Relaxed surfaces of TaTe5 (Cmcm)

Miller indices refer to the conventional cell with roughly a = 3.8 Å, b = 15.1 Å, c = 14.1 Å. A slab's termination, or an adsorbate's site, needn't be the most stable one. Unless it was free, the lattice is the bulk crystal's, which may come from another functional.

A (010) slab (2 Ta and 10 Te atoms), relaxed in RPBE:
12
Lattice="3.8175 0 0 0 13.9636 0 0 0 19.6823" pbc="T T F"
Te 0 9.079 7.411
Te 0 11.866 7.411
Te 1.909 3.491 8.423
Te 0 0.945 9.14
Te 0 6.036 9.14
Ta 1.909 10.473 9.096
Te 1.909 7.927 10.542
Te 1.909 13.018 10.542
Ta 0 3.491 10.586
Te 0 10.473 11.259
Te 1.909 2.097 12.271
Te 1.909 4.885 12.271

A (010) slab with N added as an adsorbate (1 N, 4 Ta and 20 Te atoms), relaxed in RPBE with the first 12 atoms held:
25
Lattice="7.6351 0 0 0 13.9636 0 0 0 19.6823" pbc="T T F"
Te 0 9.079 6.161
Te 3.818 9.079 6.161
Te 0 11.866 6.161
Te 3.818 11.866 6.161
Te 1.909 3.491 7.173
Te 5.726 3.491 7.173
Ta 1.909 10.473 7.846
Ta 5.726 10.473 7.846
Te 0 0.945 7.89
Te 3.818 0.945 7.89
Te 0 6.036 7.89
Te 3.818 6.036 7.89
Te 5.721 7.913 9.231
Te 1.906 7.919 9.285
Te 1.904 13.032 9.26
Te 5.732 13.056 9.265
Ta 4.06 3.437 9.55
Ta 7.373 3.541 9.459
Te 0.004 10.473 10.006
Te 3.817 10.498 10.005
N 5.79 2.439 10.115
Te 1.739 2.081 10.923
Te 1.935 4.841 11.031
Te 5.829 5.31 11.174
Te 5.21 2.587 12.122

A (010) slab (4 Ta and 20 Te atoms), relaxed in RPBE with the first 12 atoms held:
24
Lattice="7.6351 0 0 0 13.9636 0 0 0 19.6823" pbc="T T F"
Te 0 9.079 6.161
Te 3.818 9.079 6.161
Te 0 11.866 6.161
Te 3.818 11.866 6.161
Te 1.909 3.491 7.173
Te 5.726 3.491 7.173
Ta 1.909 10.473 7.846
Ta 5.726 10.473 7.846
Te 0 0.945 7.89
Te 3.818 0.945 7.89
Te 0 6.036 7.89
Te 3.818 6.036 7.89
Ta 3.822 3.49 9.344
Ta 7.632 3.491 9.344
Te 1.909 7.912 9.279
Te 5.727 7.912 9.278
Te 1.909 13.033 9.28
Te 5.726 13.033 9.28
Te 0 10.469 10.009
Te 3.817 10.473 10.009
Te 1.909 2.095 11.025
Te 5.726 2.091 11.026
Te 1.909 4.888 11.022
Te 5.727 4.887 11.031
